Relaxed surfaces of MoGe2 (Pnma)

Miller indices refer to the conventional cell with roughly a = 6.3 Å, b = 3.5 Å, c = 8.6 Å. A slab's termination, or an adsorbate's site, needn't be the most stable one. Unless it was free, the lattice is the bulk crystal's, which may come from another functional.

A (102) slab (24 Ge and 12 Mo atoms), relaxed in RPBE:
36
Lattice="3.4994 0 0 0 15.5313 0 0 0 24.9878" pbc="T T F"
Ge 0.875 14.345 7.654
Ge 2.625 9.734 7.849
Ge 2.625 2.573 7.894
Ge 2.625 6.491 8.179
Mo 0.875 4.556 8.553
Mo 2.625 12.49 8.65
Mo 2.625 0.153 9.21
Mo 0.875 8.089 9.251
Ge 0.875 10.701 9.571
Ge 0.875 2.011 10.001
Ge 0.875 13.749 10.177
Ge 2.625 4.154 10.475
Ge 0.875 6.035 10.879
Ge 2.625 8.115 11.312
Ge 2.625 11.836 11.431
Ge 2.625 15.023 11.718
Mo 2.625 2.149 12.111
Mo 0.875 9.953 12.179
Mo 2.625 5.578 12.809
Mo 0.875 13.382 12.877
Ge 0.875 0.508 13.27
Ge 0.875 3.696 13.557
Ge 0.875 7.416 13.676
Ge 2.625 9.496 14.109
Ge 0.875 11.377 14.512
Ge 2.625 1.782 14.811
Ge 2.625 13.52 14.987
Ge 2.625 4.83 15.416
Mo 2.625 7.442 15.737
Mo 0.875 15.379 15.778
Mo 0.875 3.042 16.338
Mo 2.625 10.976 16.435
Ge 0.875 9.04 16.809
Ge 0.875 5.798 17.139
Ge 0.875 12.959 17.094
Ge 2.625 1.186 17.334

A (102) slab with H added as an adsorbate (48 Ge, 1 H and 24 Mo atoms), relaxed in RPBE with the first 48 atoms held:
73
Lattice="6.9988 0 0 0 15.5313 0 0 0 24.9878" pbc="T T F"
Ge 0.875 14.345 6.404
Ge 4.374 14.345 6.404
Ge 2.625 2.573 6.644
Ge 6.124 2.573 6.644
Ge 2.625 9.734 6.599
Ge 6.124 9.734 6.599
Ge 2.625 6.491 6.929
Ge 6.124 6.491 6.929
Mo 0.875 4.556 7.303
Mo 4.374 4.556 7.303
Mo 2.625 12.49 7.4
Mo 6.124 12.49 7.4
Mo 2.625 0.153 7.96
Mo 6.124 0.153 7.96
Mo 0.875 8.089 8.001
Mo 4.374 8.089 8.001
Ge 0.875 10.701 8.321
Ge 4.374 10.701 8.321
Ge 0.875 2.011 8.751
Ge 4.374 2.011 8.751
Ge 0.875 13.749 8.927
Ge 4.374 13.749 8.927
Ge 2.625 4.154 9.225
Ge 6.124 4.154 9.225
Ge 0.875 6.035 9.629
Ge 4.374 6.035 9.629
Ge 2.625 8.115 10.062
Ge 6.124 8.115 10.062
Ge 2.625 11.836 10.181
Ge 6.124 11.836 10.181
Ge 2.625 15.023 10.468
Ge 6.124 15.023 10.468
Mo 2.625 2.149 10.861
Mo 6.124 2.149 10.861
Mo 0.875 9.953 10.929
Mo 4.374 9.953 10.929
Mo 2.625 5.578 11.559
Mo 6.124 5.578 11.559
Mo 0.875 13.382 11.627
Mo 4.374 13.382 11.627
Ge 0.875 0.508 12.02
Ge 4.374 0.508 12.02
Ge 0.875 3.696 12.307
Ge 4.374 3.696 12.307
Ge 0.875 7.416 12.426
Ge 4.374 7.416 12.426
Ge 2.625 9.496 12.859
Ge 6.124 9.496 12.859
Ge 0.874 11.378 13.262
Ge 4.376 11.378 13.262
Ge 2.625 1.71 13.644
Ge 6.124 1.773 13.565
Ge 2.625 13.529 13.726
Ge 6.124 13.526 13.741
Ge 2.625 4.843 14.121
Ge 6.124 4.814 14.187
Mo 6.124 7.436 14.489
Mo 2.625 7.451 14.482
Mo 0.867 15.375 14.52
Mo 4.382 15.375 14.52
Mo 0.915 3.058 15.097
Mo 4.334 3.058 15.097
Mo 2.625 10.965 15.182
Mo 6.124 10.982 15.189
Ge 0.871 9.036 15.567
Ge 4.378 9.036 15.567
Ge 0.896 12.951 15.828
Ge 4.353 12.951 15.828
Ge 0.889 5.804 15.871
Ge 4.36 5.804 15.871
Ge 6.124 1.195 16.077
H 2.625 2.944 16.051
Ge 2.625 0.781 16.405

A (102) slab with H added as an adsorbate (48 Ge, 1 H and 24 Mo atoms), relaxed in RPBE with the first 48 atoms held:
73
Lattice="6.9988 0 0 0 15.5313 0 0 0 24.9878" pbc="T T F"
Ge 0.875 14.345 6.404
Ge 4.374 14.345 6.404
Ge 2.625 2.573 6.644
Ge 6.124 2.573 6.644
Ge 2.625 9.734 6.599
Ge 6.124 9.734 6.599
Ge 2.625 6.491 6.929
Ge 6.124 6.491 6.929
Mo 0.875 4.556 7.303
Mo 4.374 4.556 7.303
Mo 2.625 12.49 7.4
Mo 6.124 12.49 7.4
Mo 2.625 0.153 7.96
Mo 6.124 0.153 7.96
Mo 0.875 8.089 8.001
Mo 4.374 8.089 8.001
Ge 0.875 10.701 8.321
Ge 4.374 10.701 8.321
Ge 0.875 2.011 8.751
Ge 4.374 2.011 8.751
Ge 0.875 13.749 8.927
Ge 4.374 13.749 8.927
Ge 2.625 4.154 9.225
Ge 6.124 4.154 9.225
Ge 0.875 6.035 9.629
Ge 4.374 6.035 9.629
Ge 2.625 8.115 10.062
Ge 6.124 8.115 10.062
Ge 2.625 11.836 10.181
Ge 6.124 11.836 10.181
Ge 2.625 15.023 10.468
Ge 6.124 15.023 10.468
Mo 2.625 2.149 10.861
Mo 6.124 2.149 10.861
Mo 0.875 9.953 10.929
Mo 4.374 9.953 10.929
Mo 2.625 5.578 11.559
Mo 6.124 5.578 11.559
Mo 0.875 13.382 11.627
Mo 4.374 13.382 11.627
Ge 0.875 0.508 12.02
Ge 4.374 0.508 12.02
Ge 0.875 3.696 12.307
Ge 4.374 3.696 12.307
Ge 0.875 7.416 12.426
Ge 4.374 7.416 12.426
Ge 2.625 9.496 12.859
Ge 6.124 9.496 12.859
Ge 0.875 11.377 13.257
Ge 4.374 11.379 13.259
Ge 2.641 1.774 13.55
Ge 6.107 1.773 13.55
Ge 2.625 13.506 13.735
Ge 6.123 13.506 13.735
Ge 2.574 4.827 14.182
Ge 6.175 4.827 14.182
Mo 2.631 7.448 14.5
Mo 6.118 7.448 14.5
Mo 0.875 15.361 14.513
Mo 4.374 15.364 14.527
Mo 0.875 2.979 15.098
Mo 4.374 3.049 15.085
Mo 2.626 10.992 15.178
Mo 6.122 10.992 15.178
Ge 0.875 9.08 15.566
Ge 4.374 9.063 15.568
Ge 0.875 12.969 15.844
Ge 4.374 5.752 15.855
Ge 4.374 12.973 15.854
Ge 0.875 6.079 16.042
Ge 2.632 1.159 16.058
Ge 6.117 1.159 16.058
H 0.881 4.266 16.413

A (102) slab (48 Ge and 24 Mo atoms), relaxed in RPBE with the first 48 atoms held:
72
Lattice="6.9988 0 0 0 15.5313 0 0 0 24.9878" pbc="T T F"
Ge 0.875 14.345 6.404
Ge 4.374 14.345 6.404
Ge 2.625 2.573 6.644
Ge 6.124 2.573 6.644
Ge 2.625 9.734 6.599
Ge 6.124 9.734 6.599
Ge 2.625 6.491 6.929
Ge 6.124 6.491 6.929
Mo 0.875 4.556 7.303
Mo 4.374 4.556 7.303
Mo 2.625 12.49 7.4
Mo 6.124 12.49 7.4
Mo 2.625 0.153 7.96
Mo 6.124 0.153 7.96
Mo 0.875 8.089 8.001
Mo 4.374 8.089 8.001
Ge 0.875 10.701 8.321
Ge 4.374 10.701 8.321
Ge 0.875 2.011 8.751
Ge 4.374 2.011 8.751
Ge 0.875 13.749 8.927
Ge 4.374 13.749 8.927
Ge 2.625 4.154 9.225
Ge 6.124 4.154 9.225
Ge 0.875 6.035 9.629
Ge 4.374 6.035 9.629
Ge 2.625 8.115 10.062
Ge 6.124 8.115 10.062
Ge 2.625 11.836 10.181
Ge 6.124 11.836 10.181
Ge 2.625 15.023 10.468
Ge 6.124 15.023 10.468
Mo 2.625 2.149 10.861
Mo 6.124 2.149 10.861
Mo 0.875 9.953 10.929
Mo 4.374 9.953 10.929
Mo 2.625 5.578 11.559
Mo 6.124 5.578 11.559
Mo 0.875 13.382 11.627
Mo 4.374 13.382 11.627
Ge 0.875 0.508 12.02
Ge 4.374 0.508 12.02
Ge 0.875 3.696 12.307
Ge 4.374 3.696 12.307
Ge 0.875 7.416 12.426
Ge 4.374 7.416 12.426
Ge 2.625 9.496 12.859
Ge 6.124 9.496 12.859
Ge 0.875 11.378 13.263
Ge 4.374 11.378 13.263
Ge 2.625 1.779 13.562
Ge 6.124 1.781 13.561
Ge 2.625 13.519 13.737
Ge 6.124 13.519 13.737
Ge 2.625 4.83 14.165
Ge 6.124 4.83 14.166
Mo 2.625 7.442 14.488
Mo 6.124 7.442 14.489
Mo 0.875 15.38 14.528
Mo 4.374 15.38 14.528
Mo 0.875 3.04 15.089
Mo 4.374 3.04 15.089
Mo 2.625 10.978 15.185
Mo 6.124 10.978 15.186
Ge 0.875 9.041 15.565
Ge 4.374 9.041 15.565
Ge 0.875 12.959 15.844
Ge 4.374 12.959 15.844
Ge 0.875 5.796 15.887
Ge 4.374 5.796 15.887
Ge 2.625 1.188 16.087
Ge 6.124 1.186 16.085

A (102) slab with OH added as an adsorbate (48 Ge, 1 H, 24 Mo and 1 O atoms), relaxed in RPBE with the first 48 atoms held:
74
Lattice="6.9988 0 0 0 15.5313 0 0 0 24.9878" pbc="T T F"
Ge 0.875 14.345 6.404
Ge 4.374 14.345 6.404
Ge 2.625 2.573 6.644
Ge 6.124 2.573 6.644
Ge 2.625 9.734 6.599
Ge 6.124 9.734 6.599
Ge 2.625 6.491 6.929
Ge 6.124 6.491 6.929
Mo 0.875 4.556 7.303
Mo 4.374 4.556 7.303
Mo 2.625 12.49 7.4
Mo 6.124 12.49 7.4
Mo 2.625 0.153 7.96
Mo 6.124 0.153 7.96
Mo 0.875 8.089 8.001
Mo 4.374 8.089 8.001
Ge 0.875 10.701 8.321
Ge 4.374 10.701 8.321
Ge 0.875 2.011 8.751
Ge 4.374 2.011 8.751
Ge 0.875 13.749 8.927
Ge 4.374 13.749 8.927
Ge 2.625 4.154 9.225
Ge 6.124 4.154 9.225
Ge 0.875 6.035 9.629
Ge 4.374 6.035 9.629
Ge 2.625 8.115 10.062
Ge 6.124 8.115 10.062
Ge 2.625 11.836 10.181
Ge 6.124 11.836 10.181
Ge 2.625 15.023 10.468
Ge 6.124 15.023 10.468
Mo 2.625 2.149 10.861
Mo 6.124 2.149 10.861
Mo 0.875 9.953 10.929
Mo 4.374 9.953 10.929
Mo 2.625 5.578 11.559
Mo 6.124 5.578 11.559
Mo 0.875 13.382 11.627
Mo 4.374 13.382 11.627
Ge 0.875 0.508 12.02
Ge 4.374 0.508 12.02
Ge 0.875 3.696 12.307
Ge 4.374 3.696 12.307
Ge 0.875 7.416 12.426
Ge 4.374 7.416 12.426
Ge 2.625 9.496 12.859
Ge 6.124 9.496 12.859
Ge 0.874 11.382 13.266
Ge 4.376 11.381 13.265
Ge 2.625 1.766 13.561
Ge 6.124 1.78 13.553
Ge 2.625 13.537 13.734
Ge 6.124 13.539 13.74
Ge 2.625 4.824 14.172
Ge 6.124 4.83 14.182
Mo 2.625 7.448 14.485
Mo 6.124 7.438 14.49
Mo 0.882 15.401 14.539
Mo 4.367 15.4 14.537
Mo 0.881 3.024 15.08
Mo 4.367 3.023 15.083
Mo 2.625 10.979 15.187
Mo 6.124 10.985 15.191
Ge 0.874 9.04 15.564
Ge 4.375 9.04 15.563
Ge 0.891 12.966 15.832
Ge 4.36 12.966 15.832
Ge 0.879 5.798 15.891
Ge 4.37 5.798 15.892
Ge 6.124 1.194 16.08
Ge 2.623 1.154 16.212
O 2.608 0.801 18.022
H 2.705 1.635 18.514

A (102) slab with OH added as an adsorbate (48 Ge, 1 H, 24 Mo and 1 O atoms), relaxed in RPBE with the first 48 atoms held:
74
Lattice="6.9988 0 0 0 15.5313 0 0 0 24.9878" pbc="T T F"
Ge 0.875 14.345 6.404
Ge 4.374 14.345 6.404
Ge 2.625 2.573 6.644
Ge 6.124 2.573 6.644
Ge 2.625 9.734 6.599
Ge 6.124 9.734 6.599
Ge 2.625 6.491 6.929
Ge 6.124 6.491 6.929
Mo 0.875 4.556 7.303
Mo 4.374 4.556 7.303
Mo 2.625 12.49 7.4
Mo 6.124 12.49 7.4
Mo 2.625 0.153 7.96
Mo 6.124 0.153 7.96
Mo 0.875 8.089 8.001
Mo 4.374 8.089 8.001
Ge 0.875 10.701 8.321
Ge 4.374 10.701 8.321
Ge 0.875 2.011 8.751
Ge 4.374 2.011 8.751
Ge 0.875 13.749 8.927
Ge 4.374 13.749 8.927
Ge 2.625 4.154 9.225
Ge 6.124 4.154 9.225
Ge 0.875 6.035 9.629
Ge 4.374 6.035 9.629
Ge 2.625 8.115 10.062
Ge 6.124 8.115 10.062
Ge 2.625 11.836 10.181
Ge 6.124 11.836 10.181
Ge 2.625 15.023 10.468
Ge 6.124 15.023 10.468
Mo 2.625 2.149 10.861
Mo 6.124 2.149 10.861
Mo 0.875 9.953 10.929
Mo 4.374 9.953 10.929
Mo 2.625 5.578 11.559
Mo 6.124 5.578 11.559
Mo 0.875 13.382 11.627
Mo 4.374 13.382 11.627
Ge 0.875 0.508 12.02
Ge 4.374 0.508 12.02
Ge 0.875 3.696 12.307
Ge 4.374 3.696 12.307
Ge 0.875 7.416 12.426
Ge 4.374 7.416 12.426
Ge 2.625 9.496 12.859
Ge 6.124 9.496 12.859
Ge 0.872 11.372 13.257
Ge 4.377 11.372 13.257
Ge 6.124 1.788 13.556
Ge 2.625 1.692 13.677
Ge 2.625 13.515 13.711
Ge 6.124 13.512 13.729
Ge 6.124 4.827 14.148
Ge 2.625 4.86 14.121
Mo 6.124 7.439 14.488
Mo 2.625 7.462 14.481
Mo 0.854 15.355 14.536
Mo 4.395 15.355 14.536
Mo 0.869 3.085 15.107
Mo 4.38 3.085 15.107
Mo 2.625 10.976 15.185
Mo 6.124 10.97 15.185
Ge 0.875 9.036 15.569
Ge 4.374 9.036 15.569
Ge 0.889 12.932 15.819
Ge 4.36 12.932 15.819
Ge 0.866 5.816 15.86
Ge 4.383 5.816 15.86
Ge 6.124 1.214 16.066
Ge 2.625 0.253 16.45
O 2.625 2.639 16.461
H 2.625 3.131 17.3
